Computed properties of Sn3NbGa2N2 (P3m1)

Sn3NbGa2N2 was built from Ti3TaGa2N2 (P3m1; itself a constructed crystal) by replacing Ta by Nb, then replacing Ti by Sn.

How was it computed?
We optimised the atoms and lattice with plane-wave r2SCAN, keeping the symmetry. For comparison we relaxed it with the hybrid HSE06 and PBEsol.

Computing times, on virtual CPUs of a shared Intel Xeon server
Method | k-points | One run
r2SCAN | 15×15×3 | 3.7 min on 1 CPU
PBEsol | 15×15×3 | 86 s on 1 CPU
r2SCAN+SOC | 15×15×3 | 3.2 min on 2 CPUs
HISS | 12×12×3 | 1.9 min on 8 CPUs
HSE06 | 12×12×3 | 98 s on 8 CPUs
PBEsol+DMFT (w2dynamics) | 14×14×2 | not given
One run is the wall time to compute the 8-atom cell from scratch, at fixed geometry with those k-points, plus any analysis of its bands, orbitals and charges, which differs between methods. DMFT's k-points and times are for primitive cells, which can have fewer atoms, and one run covers its bands and all the iterations of its loop.

An atom moved by 1.3 Å as the cell relaxed, so its bonds may not be those that it was built with. A machine-learned potential finds that this structure, once disturbed, distorts and gains at least 90 meV per atom. HSE06 tends to make a metal's bands too wide and its moments too large, so a GGA is often nearer to measurement. The density of states is a broadened average over interpolated bands, and can be 20% or more from the value at the Fermi level itself.

What does the calculation predict?
Property | r2SCAN | HSE06 | PBEsol
Formation energy (eV/atom) | 0.097 | 0.133 | 0.002
Volume per atom (Å³) | 19.36 | 19.41 | 18.57
Density of states at E_F (states/eV per atom) | 0.41 | 0.33 | 0.40
Highest phonon at Γ (cm⁻¹) | 501 | n/a | 506

It has no band gap in r2SCAN. It has none in HISS or HSE06 either. Dynamical mean-field theory (PBEsol+DMFT in w2dynamics; U = 3.1 eV and J = 0.48 eV on Nb d; a static U of 6 eV on N p) describes the paramagnet at 600 K. Such results depend on U and J, and some true Mott insulators stay metals. The paramagnet is a Fermi liquid. It has a mass enhancement of 1.0 and no large unscreened d moment.

What is known of its stability?
At 0 K, r2SCAN finds it unstable, with imaginary vibration at the zone centre (down to 55i cm⁻¹). In r2SCAN it is unstable against its elements.

Where are the atoms?
The crystal is trigonal (P3m1). Its primitive cell in POSCAR format:
Sn3NbGa2N2
1.0
3.241 0 0
-1.6205 2.8068 0
0 0 17.0286
N Sn Ga Nb
2 3 2 1
Direct
0.6667 0.3333 0.4586
0.6667 0.3333 0.8345
0 0 0.0295
0 0 0.3234
0.3333 0.6667 0.5186
0 0 0.6593
0.3333 0.6667 0.1721
0.3333 0.6667 0.7914